Relaxed structures: P63/mmc Mg(10-10) on P21/m Ta2Se3(10-1)

8 cells of Mg(10-10) on 4 of Ta2Se3(10-1), with [0001] along [111]; the film is strained by +4.9% and −1.9% in the plane and −1.0% along its normal. The learned potential PET-MAD placed the film on the substrate, for up to three pairs of terminations. DFT then relaxed up to 6 Å on each side of the interface, with the rest of the substrate held and the rest of the film rigid, and the same atoms of each slab alone.

The interface (Mg80Se48Ta32), relaxed in r2SCAN+rVV10:
160
Lattice="3.415 9.912 0 -13.6598 0 0 0 0 38.4" pbc="T T F"
Se -11.094 6.409 7.671
Se -7.679 6.409 7.671
Se -4.265 6.409 7.671
Se -0.85 6.409 7.671
Se -9.386 9.642 7.802
Se -5.971 9.642 7.802
Se -2.556 9.642 7.802
Se 0.859 9.642 7.802
Se -9.386 3.419 8.097
Se -5.971 3.419 8.097
Se -2.556 3.419 8.097
Se 0.859 3.419 8.097
Ta -11.093 1.585 8.619
Ta -7.678 1.585 8.619
Ta -4.263 1.585 8.619
Ta -0.848 1.585 8.619
Ta -7.682 8.292 9.385
Ta -4.267 8.292 9.385
Ta -0.852 8.292 9.385
Ta 2.563 8.292 9.385
Ta -9.389 5.808 9.496
Ta -5.974 5.808 9.496
Ta -2.559 5.808 9.496
Ta 0.856 5.808 9.496
Ta -9.387 2.616 10.635
Ta -5.973 2.616 10.635
Ta -2.558 2.616 10.635
Ta 0.857 2.616 10.635
Se -11.094 0.7 10.962
Se -7.679 0.7 10.962
Se -4.264 0.7 10.962
Se -0.849 0.7 10.962
Se -9.389 7.702 11.171
Se -5.974 7.702 11.171
Se -2.56 7.702 11.171
Se 0.855 7.702 11.171
Se -11.094 4.604 11.271
Se -7.679 4.604 11.271
Se -4.264 4.604 11.271
Se -0.849 4.604 11.271
Se -5.96 2.512 13.546
Se 0.84 2.513 13.542
Se -9.384 2.471 13.637
Se -2.563 2.481 13.631
Se -0.847 9.249 13.704
Se -7.687 9.27 13.687
Se -4.28 9.262 13.713
Se 2.572 9.263 13.68
Se -9.396 6.323 13.984
Se -5.989 6.341 13.961
Se 0.854 6.331 13.976
Se -2.562 6.363 14.005
Ta -11.111 4.445 14.329
Ta -7.68 4.457 14.321
Ta -4.262 4.483 14.298
Ta -0.872 4.466 14.32
Ta -11.325 1.255 15.339
Ta -4.463 1.225 15.367
Ta -0.672 1.243 15.355
Ta -7.461 1.252 15.35
Ta -9.381 8.637 15.486
Ta -6.008 8.597 15.479
Ta 0.893 8.647 15.464
Ta -2.565 8.691 15.508
Ta -9.373 5.401 16.376
Ta -2.567 5.403 16.377
Ta 0.897 5.442 16.372
Ta -5.941 5.471 16.37
Se -4.275 3.537 16.73
Se -11.099 3.566 16.831
Se -7.634 3.568 16.789
Se -0.805 3.592 16.822
Se -9.399 0.692 17.015
Se -2.571 0.653 17.114
Se -11.093 7.373 17.114
Se -4.281 7.382 17.139
Se -0.844 7.356 17.062
Se -7.687 7.372 17.152
Se -12.827 0.507 17.284
Se -5.976 0.598 17.361
Mg -2.617 8.456 19.139
Mg -1.406 2.343 19.165
Mg -7.431 4.909 19.165
Mg -4.418 3.752 19.32
Mg -10.399 6.03 19.355
Mg 0.387 7.22 19.384
Mg -5.682 9.865 19.487
Mg -11.997 1.242 19.586
Mg -5.045 6.699 19.955
Mg -3.682 0.491 20.104
Mg -6.686 1.751 20.104
Mg -9.65 3.033 20.143
Mg 0.91 4.242 20.074
Mg -2.049 5.428 20.11
Mg -8.013 7.966 20.091
Mg 2.69 9.152 20.21
Mg -2.922 2.978 21.942
Mg -1.191 7.927 21.925
Mg -4.113 9.13 21.927
Mg -0.001 1.786 21.998
Mg -5.92 4.222 21.974
Mg -8.84 5.482 22.004
Mg 1.825 6.688 22.035
Mg -10.574 0.489 22.083
Mg -11.228 3.608 22.828
Mg -3.56 6.058 22.83
Mg -6.501 7.314 22.836
Mg -5.24 1.125 22.859
Mg -8.215 2.351 22.87
Mg -0.571 4.855 22.854
Mg -9.503 8.548 22.896
Mg 1.148 9.782 22.89
Mg -12.072 1.117 24.75
Mg -1.4 2.356 24.75
Mg -4.388 3.595 24.75
Mg -7.376 4.834 24.75
Mg -10.364 6.073 24.75
Mg 0.308 7.312 24.75
Mg -2.681 8.551 24.75
Mg -5.669 9.79 24.75
Mg -3.748 0.497 25.63
Mg -6.736 1.736 25.63
Mg -9.724 2.975 25.63
Mg 0.948 4.214 25.63
Mg -2.04 5.453 25.63
Mg -5.029 6.692 25.63
Mg -8.017 7.931 25.63
Mg 2.655 9.17 25.63
Mg -10.577 0.498 27.485
Mg 0.095 1.737 27.485
Mg -2.893 2.976 27.485
Mg -5.881 4.215 27.485
Mg -8.869 5.454 27.485
Mg 1.802 6.693 27.485
Mg -1.186 7.932 27.485
Mg -4.174 9.171 27.485
Mg -5.244 1.116 28.3
Mg -8.232 2.355 28.3
Mg -11.22 3.594 28.3
Mg -0.548 4.833 28.3
Mg -3.536 6.072 28.3
Mg -6.524 7.311 28.3
Mg -9.512 8.55 28.3
Mg 1.159 9.789 28.3
Mg -12.072 1.116 30.23
Mg -1.4 2.355 30.23
Mg -4.388 3.594 30.23
Mg -7.376 4.833 30.23
Mg -10.364 6.072 30.23
Mg 0.308 7.311 30.23
Mg -2.681 8.55 30.23
Mg -5.669 9.789 30.23
Mg -3.748 0.497 30.954
Mg -6.736 1.736 30.954
Mg -9.724 2.975 30.954
Mg 0.948 4.214 30.954
Mg -2.04 5.453 30.954
Mg -5.028 6.692 30.954
Mg -8.016 7.931 30.954
Mg 2.655 9.17 30.954

The strained slab of P63/mmc Mg(10-10) alone (Mg80), relaxed in r2SCAN+rVV10:
80
Lattice="3.415 9.912 0 -13.6598 0 0 0 0 25.6" pbc="T T F"
Mg -12.091 1.128 7.011
Mg -1.419 2.368 7.011
Mg -4.407 3.607 7.011
Mg -7.395 4.846 7.011
Mg -10.383 6.085 7.011
Mg 0.288 7.324 7.011
Mg -2.7 8.562 7.011
Mg -5.688 9.802 7.011
Mg -3.767 0.508 7.694
Mg -6.755 1.747 7.694
Mg -9.743 2.986 7.694
Mg 0.929 4.225 7.694
Mg -2.059 5.464 7.694
Mg -5.047 6.703 7.694
Mg -8.035 7.942 7.694
Mg 2.636 9.181 7.694
Mg -10.598 0.506 9.673
Mg 0.074 1.746 9.673
Mg -2.914 2.985 9.673
Mg -5.902 4.223 9.673
Mg -8.891 5.463 9.673
Mg 1.781 6.702 9.673
Mg -1.207 7.941 9.673
Mg -4.195 9.18 9.673
Mg -5.262 1.125 10.474
Mg -8.25 2.365 10.474
Mg -11.238 3.603 10.474
Mg -0.567 4.843 10.474
Mg -3.555 6.082 10.474
Mg -6.543 7.321 10.474
Mg -9.531 8.559 10.474
Mg 1.141 9.799 10.474
Mg -12.093 1.125 12.359
Mg -1.421 2.364 12.359
Mg -4.409 3.603 12.359
Mg -7.397 4.842 12.359
Mg -10.385 6.081 12.359
Mg 0.287 7.32 12.359
Mg -2.702 8.559 12.359
Mg -5.69 9.798 12.359
Mg -3.769 0.505 13.239
Mg -6.757 1.745 13.239
Mg -9.745 2.984 13.239
Mg 0.927 4.223 13.239
Mg -2.061 5.462 13.239
Mg -5.05 6.7 13.239
Mg -8.038 7.939 13.239
Mg 2.634 9.178 13.239
Mg -10.598 0.507 15.094
Mg 0.074 1.746 15.094
Mg -2.914 2.985 15.094
Mg -5.902 4.224 15.094
Mg -8.89 5.463 15.094
Mg 1.781 6.702 15.094
Mg -1.207 7.941 15.094
Mg -4.195 9.18 15.094
Mg -5.265 1.125 15.909
Mg -8.253 2.364 15.909
Mg -11.241 3.603 15.909
Mg -0.569 4.842 15.909
Mg -3.557 6.081 15.909
Mg -6.545 7.32 15.909
Mg -9.533 8.559 15.909
Mg 1.139 9.798 15.909
Mg -12.093 1.125 17.838
Mg -1.421 2.364 17.838
Mg -4.409 3.603 17.838
Mg -7.397 4.842 17.838
Mg -10.385 6.081 17.838
Mg 0.286 7.32 17.838
Mg -2.702 8.559 17.838
Mg -5.69 9.798 17.838
Mg -3.769 0.506 18.563
Mg -6.757 1.745 18.563
Mg -9.745 2.984 18.563
Mg 0.927 4.223 18.563
Mg -2.061 5.462 18.563
Mg -5.049 6.701 18.563
Mg -8.037 7.94 18.563
Mg 2.634 9.179 18.563
